Relaxed crystal structures

InSi2Sb (I4/mmm), relaxed in r2SCAN+rVV10:
{"group": "I4/mmm", "cell": {"a": 4.194, "c": 23.376}, "sites": [["In", "4e", 0, 0, 0.0615], ["Si", "4d", 0, 0.5, 0.25], ["Si", "4e", 0, 0, 0.3014], ["Sb", "4e", 0, 0, 0.4105]]}

InSi2Sb (Pc), relaxed in r2SCAN+rVV10:
{"group": "Pc", "cell": {"a": 37.551, "b": 7.681, "c": 7.637, "beta": 92.92}, "sites": [["In", "2a", 0, 0.8272, 0], ["Sb", "2a", 0.0011, 0.8235, 0.3758], ["In", "2a", 0.0628, 0.343, 0.0234], ["Sb", "2a", 0.0642, 0.3173, 0.3927], ["In", "2a", 0.1264, 0.8392, 0.0396], ["Sb", "2a", 0.1249, 0.8211, 0.4092], ["In", "2a", 0.1872, 0.3375, 0.0537], ["Sb", "2a", 0.1882, 0.3224, 0.4244], ["In", "2a", 0.2503, 0.8373, 0.0699], ["Sb", "2a", 0.2495, 0.8227, 0.4401], ["In", "2a", 0.3116, 0.3373, 0.0852], ["Sb", "2a", 0.3125, 0.3227, 0.4558], ["In", "2a", 0.3747, 0.8376, 0.1005], ["Sb", "2a", 0.3738, 0.8224, 0.4707], ["In", "2a", 0.4356, 0.3392, 0.1167], ["Sb", "2a", 0.4371, 0.3211, 0.487], ["In", "2a", 0.4991, 0.843, 0.1323], ["Sb", "2a", 0.4978, 0.8173, 0.5009], ["In", "2a", 0.562, 0.3272, 0.1403], ["Sb", "2a", 0.5609, 0.3235, 0.5155], ["Si", "2a", 0.6199, 0.1579, 0.0838], ["Si", "2a", 0.6207, 0.1594, 0.581], ["Si", "2a", 0.6547, 0.2308, 0.3394], ["Si", "2a", 0.6529, 0.2386, 0.8421], ["Si", "2a", 0.6935, -0.0054, 0.3514], ["Si", "2a", 0.6867, 0.4983, 0.3494], ["Si", "2a", 0.7285, 0.0019, 0.1101], ["Si", "2a", 0.7245, 0.501, 0.1089], ["Si", "2a", 0.7629, 0.2534, 0.1193], ["Si", "2a", 0.7626, 0.2506, 0.6177], ["Si", "2a", 0.7993, 0.2478, 0.3785], ["Si", "2a", 0.7991, 0.2482, 0.8767], ["Si", "2a", 0.8374, -0.0007, 0.3871], ["Si", "2a", 0.8335, 0.4998, 0.3864], ["Si", "2a", 0.8752, -0.0019, 0.1466], ["Si", "2a", 0.8685, 0.4942, 0.1452], ["Si", "2a", 0.9091, 0.2612, 0.1565], ["Si", "2a", 0.9073, 0.2694, 0.6523], ["Si", "2a", 0.9421, 0.3421, 0.4144], ["Si", "2a", 0.9412, 0.3406, 0.9111]]}

InSi2Sb (P3), relaxed in r2SCAN+rVV10:
{"group": "P3", "cell": {"a": 7.821, "c": 38.525}, "sites": [["In", "1a", 0, 0, 0.991], ["Si", "3d", 0.4676, -0.0015, -0.0076], ["Si", "1c", "2/3", "1/3", 0.0108], ["Si", "3d", 0.2016, 0.3502, 0.0116], ["Si", "1c", "2/3", "1/3", 0.0723], ["Si", "3d", 0.1791, 0.3367, 0.0729], ["Si", "1b", "1/3", "2/3", 0.0939], ["Si", "3d", 0.3333, 0.1593, 0.092], ["Si", "1b", "1/3", "2/3", 0.1547], ["Si", "3d", 0.334, 0.1652, 0.1533], ["Si", "1a", 0, 0, 0.1726], ["Si", "3d", 0.5005, 0.0011, 0.1736], ["Si", "1a", 0, 0, 0.2337], ["Si", "3d", 0.4959, 0.0013, 0.2348], ["Si", "1c", "2/3", "1/3", 0.255], ["Si", "3d", 0.1733, 0.332, 0.2539], ["Si", "1c", "2/3", "1/3", 0.3164], ["Si", "3d", 0.1752, 0.3196, 0.3148], ["Sb", "1b", "1/3", "2/3", 0.343], ["Si", "3d", 0.8117, 0.666, 0.3366], ["In", "3d", 0.6874, 0.6646, 0.4021], ["Sb", "3d", 0.017, 0.6682, 0.4308], ["In", "3d", 0.0079, 0.6681, 0.5034], ["Sb", "1a", 0, 0, 0.5292], ["Sb", "1b", "1/3", "2/3", 0.5327], ["Sb", "1c", "2/3", "1/3", 0.5281], ["In", "1a", 0, 0, 0.6021], ["In", "1b", "1/3", "2/3", 0.6049], ["In", "1c", "2/3", "1/3", 0.6008], ["Sb", "3d", 0.3352, 0.004, 0.629], ["In", "3d", 0.3372, 0.0024, 0.7019], ["Sb", "1a", 0, 0, 0.7267], ["Sb", "1b", "1/3", "2/3", 0.7285], ["Sb", "1c", "2/3", "1/3", 0.7299], ["In", "1a", 0, 0, 0.7988], ["In", "1b", "1/3", "2/3", 0.8014], ["In", "1c", "2/3", "1/3", 0.8028], ["Sb", "3d", 0.6718, -0.0014, 0.8273], ["In", "3d", 0.6661, -0.0038, 0.9001], ["Sb", "3d", 0.344, 0.0035, 0.9284]]}

InSi2Sb (P-3m1), relaxed in r2SCAN+rVV10:
{"group": "P-3m1", "cell": {"a": 3.923, "c": 15.188}, "sites": [["Si", "2d", "1/3", "2/3", 0.0245], ["Si", "2d", "1/3", "2/3", 0.1786], ["Sb", "2c", 0, 0, 0.2615], ["In", "2d", "2/3", "1/3", 0.4287]]}

InSi2Sb (P21), relaxed in r2SCAN+rVV10:
{"group": "P2_1", "cell": {"a": 36.291, "b": 7.818, "c": 7.756, "beta": 93.05}, "sites": [["In", "2a", 0.0312, 0.0004, 0.0935], ["Sb", "2a", 0.0323, 0.3675, 0.0854], ["In", "2a", 0.0312, 0.5004, 0.4221], ["Sb", "2a", 0.0323, 0.8674, 0.4307], ["In", "2a", 0.0958, 0, 0.6103], ["Sb", "2a", 0.0948, 0.3671, 0.6005], ["In", "2a", 0.0959, 0.5, 0.9375], ["Sb", "2a", 0.0949, 0.8671, 0.9469], ["In", "2a", 0.1575, 0.0025, 0.1299], ["Sb", "2a", 0.1597, 0.3672, 0.1146], ["In", "2a", 0.1574, 0.5025, 0.4487], ["Sb", "2a", 0.1596, 0.8672, 0.465], ["In", "2a", 0.2218, 0.003, 0.653], ["Sb", "2a", 0.2206, 0.3663, 0.6252], ["In", "2a", 0.2219, 0.5031, 0.9578], ["Sb", "2a", 0.2207, 0.8664, 0.9851], ["Sb", "2a", 0.2907, 0.9354, 0.5089], ["In", "2a", 0.2904, 0.4333, 0.5074], ["Sb", "2a", 0.2908, 0.4354, 0.1361], ["In", "2a", 0.2906, 0.9333, 0.1376], ["Si", "2a", 0.3329, 0.1829, 0.0837], ["Si", "2a", 0.3343, 0.6847, 0.0931], ["Si", "2a", 0.334, 0.1847, 0.5742], ["Si", "2a", 0.3327, 0.6828, 0.5832], ["Si", "2a", 0.3718, 0.1833, 0.3388], ["Si", "2a", 0.3717, 0.6831, 0.3485], ["Si", "2a", 0.3686, 0.1829, 0.8389], ["Si", "2a", 0.3686, 0.6831, 0.8448], ["Si", "2a", 0.4083, 0.4332, 0.3538], ["Si", "2a", 0.4082, 0.933, 0.3517], ["Si", "2a", 0.406, 0.4329, 0.8485], ["Si", "2a", 0.4061, 0.9331, 0.8535], ["Si", "2a", 0.4438, 0.4337, 0.1079], ["Si", "2a", 0.4444, 0.9324, 0.1095], ["Si", "2a", 0.445, 0.4324, 0.6135], ["Si", "2a", 0.4444, 0.9337, 0.6138], ["Si", "2a", 0.4809, 0.1836, 0.1196], ["Si", "2a", 0.4811, 0.6825, 0.117], ["Si", "2a", 0.4819, 0.1825, 0.6233], ["Si", "2a", 0.4816, 0.6836, 0.6216]]}

InSi2Sb (Cc), relaxed in r2SCAN+rVV10:
{"group": "Cc", "cell": {"a": 74.979, "b": 7.689, "c": 7.637, "beta": 92.92}, "sites": [["In", "4a", 0, 0.8276, 0], ["Sb", "4a", 0.0006, 0.8236, 0.3758], ["In", "4a", 0.0315, 0.343, 0.0235], ["Sb", "4a", 0.0321, 0.3175, 0.3928], ["In", "4a", 0.0633, 0.839, 0.0396], ["Sb", "4a", 0.0625, 0.8214, 0.4092], ["In", "4a", 0.0938, 0.3373, 0.0537], ["Sb", "4a", 0.0942, 0.3228, 0.4245], ["In", "4a", 0.1253, 0.8371, 0.0699], ["Sb", "4a", 0.1249, 0.8231, 0.4402], ["In", "4a", 0.156, 0.3371, 0.0853], ["Sb", "4a", 0.1564, 0.3232, 0.4559], ["In", "4a", 0.1876, 0.8373, 0.1006], ["Sb", "4a", 0.1871, 0.8229, 0.4709], ["In", "4a", 0.2181, 0.3389, 0.1168], ["Sb", "4a", 0.2188, 0.3214, 0.4873], ["In", "4a", 0.2499, 0.8429, 0.1325], ["Sb", "4a", 0.2492, 0.8176, 0.5012], ["In", "4a", 0.2814, 0.3274, 0.1405], ["Sb", "4a", 0.2808, 0.3238, 0.5157], ["Si", "4a", 0.3102, 0.1568, 0.0839], ["Si", "4a", 0.3107, 0.1584, 0.5812], ["Si", "4a", 0.3277, 0.2283, 0.3394], ["Si", "4a", 0.3268, 0.2362, 0.8426], ["Si", "4a", 0.3476, -0.0054, 0.3519], ["Si", "4a", 0.343, 0.4982, 0.3493], ["Si", "4a", 0.3654, 0.0012, 0.1108], ["Si", "4a", 0.3616, 0.5017, 0.1087], ["Si", "4a", 0.3815, 0.2628, 0.1194], ["Si", "4a", 0.3816, 0.2601, 0.618], ["Si", "4a", 0.3997, 0.7384, 0.3785], ["Si", "4a", 0.3999, 0.7387, 0.8771], ["Si", "4a", 0.4197, 0.5, 0.3878], ["Si", "4a", 0.416, 0.9993, 0.3861], ["Si", "4a", 0.4384, 0.498, 0.1471], ["Si", "4a", 0.4338, 0.9944, 0.145], ["Si", "4a", 0.4546, 0.7636, 0.1563], ["Si", "4a", 0.4537, 0.7719, 0.6527], ["Si", "4a", 0.4711, 0.8429, 0.4145], ["Si", "4a", 0.4707, 0.8419, 0.9113]]}

InSi2Sb (P41212), relaxed in r2SCAN+rVV10:
{"group": "P4_12_12", "cell": {"a": 8.495, "c": 5.917}, "sites": [["In", "4a", 0.1444, 0.1444, 0], ["Sb", "4a", 0.6314, 0.6314, 0], ["Si", "8b", 0.3843, 0.109, 0.2677]]}

SnSi (C2/c), no spin, relaxed in r2SCAN+rVV10:
{"group": "C2/c", "cell": {"a": 74.84, "b": 7.707, "c": 7.648, "beta": 92.93}, "sites": [["Sn", "8f", 0.1098, 0.1723, 0.3661], ["Sn", "8f", 0.1098, 0.1721, 0.9937], ["Sn", "8f", 0.1411, 0.3301, 0.5105], ["Sn", "8f", 0.1411, 0.33, 0.8806], ["Sn", "8f", 0.1722, 0.1696, 0.0258], ["Sn", "8f", 0.1722, 0.1696, 0.3964], ["Sn", "8f", 0.2033, 0.3304, 0.5413], ["Sn", "8f", 0.2033, 0.3303, 0.912], ["Sn", "8f", 0.2344, 0.1697, 0.0568], ["Sn", "8f", 0.2344, 0.1697, 0.4276], ["Si", "8f", 0.0092, 0.238, 0.3789], ["Si", "8f", 0.0091, 0.2392, 0.8803], ["Si", "8f", 0.0253, 0.4997, 0.3877], ["Si", "8f", 0.0291, 0.0008, 0.8896], ["Si", "8f", 0.0431, 0.4946, 0.6466], ["Si", "8f", 0.0477, 0.0019, 0.1489], ["Si", "8f", 0.063, 0.2718, 0.1567], ["Si", "8f", 0.0639, 0.2639, 0.6569], ["Si", "8f", 0.0803, 0.3422, 0.9166], ["Si", "8f", 0.0803, 0.3426, 0.4138]]}

InSn36Si38Sb (P3), no spin, relaxed in r2SCAN+rVV10:
{"group": "P3", "cell": {"a": 7.838, "c": 38.444}, "sites": [["In", "1a", 0, 0, 0.9954], ["Si", "3d", 0.4694, 0.0004, -0.0084], ["Si", "1c", "2/3", "1/3", 0.0111], ["Si", "3d", 0.2027, 0.3552, 0.0114], ["Si", "1c", "2/3", "1/3", 0.0725], ["Si", "3d", 0.1784, 0.3366, 0.0728], ["Si", "1b", "1/3", "2/3", 0.094], ["Si", "3d", 0.3334, 0.1599, 0.092], ["Si", "1b", "1/3", "2/3", 0.155], ["Si", "3d", 0.3338, 0.1655, 0.1534], ["Si", "1a", 0, 0, 0.1727], ["Si", "3d", 0.5002, 0.0012, 0.1738], ["Si", "1a", 0, 0, 0.2338], ["Si", "3d", 0.4953, 0.0013, 0.2351], ["Si", "1c", "2/3", "1/3", 0.2555], ["Si", "3d", 0.1738, 0.3316, 0.2541], ["Si", "1c", "2/3", "1/3", 0.317], ["Si", "3d", 0.1771, 0.3207, 0.3152], ["Sb", "1b", "1/3", "2/3", 0.3437], ["Si", "3d", 0.8097, 0.6663, 0.3368], ["Sn", "3d", 0.6807, 0.6633, 0.4021], ["Sn", "3d", 0.0113, 0.6701, 0.4296], ["Sn", "3d", 0.0077, 0.6683, 0.503], ["Sn", "1a", 0, 0, 0.5283], ["Sn", "1b", "1/3", "2/3", 0.5314], ["Sn", "1c", "2/3", "1/3", 0.5268], ["Sn", "1a", 0, 0, 0.602], ["Sn", "1b", "1/3", "2/3", 0.6041], ["Sn", "1c", "2/3", "1/3", 0.6003], ["Sn", "3d", 0.336, 0.004, 0.628], ["Sn", "3d", 0.3384, 0.0021, 0.7018], ["Sn", "1a", 0, 0, 0.7249], ["Sn", "1b", "1/3", "2/3", 0.7284], ["Sn", "1c", "2/3", "1/3", 0.7296], ["Sn", "1a", 0, 0, 0.7975], ["Sn", "1b", "1/3", "2/3", 0.8022], ["Sn", "1c", "2/3", "1/3", 0.8032], ["Sn", "3d", 0.6753, -0.001, 0.8266], ["Sn", "3d", 0.6777, -0.0031, 0.9001], ["Sn", "3d", 0.3534, 0.0032, 0.9268]]}

InSi2Sb (P21), relaxed in r2SCAN+rVV10:
{"group": "P2_1", "cell": {"a": 7.54, "b": 7.632, "c": 15.51, "beta": 95.99}, "sites": [["In", "2a", 0.0261, 0, 0.2629], ["In", "2a", 0.1127, 0.9888, 0.5811], ["In", "2a", 0.3716, 0.4996, 0.2739], ["In", "2a", 0.4168, 0.4902, 0.5777], ["Si", "2a", 0.1277, 0.8221, 0.964], ["Si", "2a", 0.1383, 0.3253, 0.9681], ["Si", "2a", 0.1758, 0.5718, 0.8793], ["Si", "2a", 0.1798, 0.0754, 0.8817], ["Si", "2a", 0.3966, 0.8225, 0.0583], ["Si", "2a", 0.4144, 0.326, 0.0517], ["Si", "2a", 0.4928, 0.5751, 0.8695], ["Si", "2a", 0.4934, 0.0732, 0.8667], ["Sb", "2a", 0.0165, 0.624, 0.2653], ["Sb", "2a", 0.0719, 0.6204, 0.5753], ["Sb", "2a", 0.3798, 0.1263, 0.2761], ["Sb", "2a", 0.4532, 0.1246, 0.5714]]}
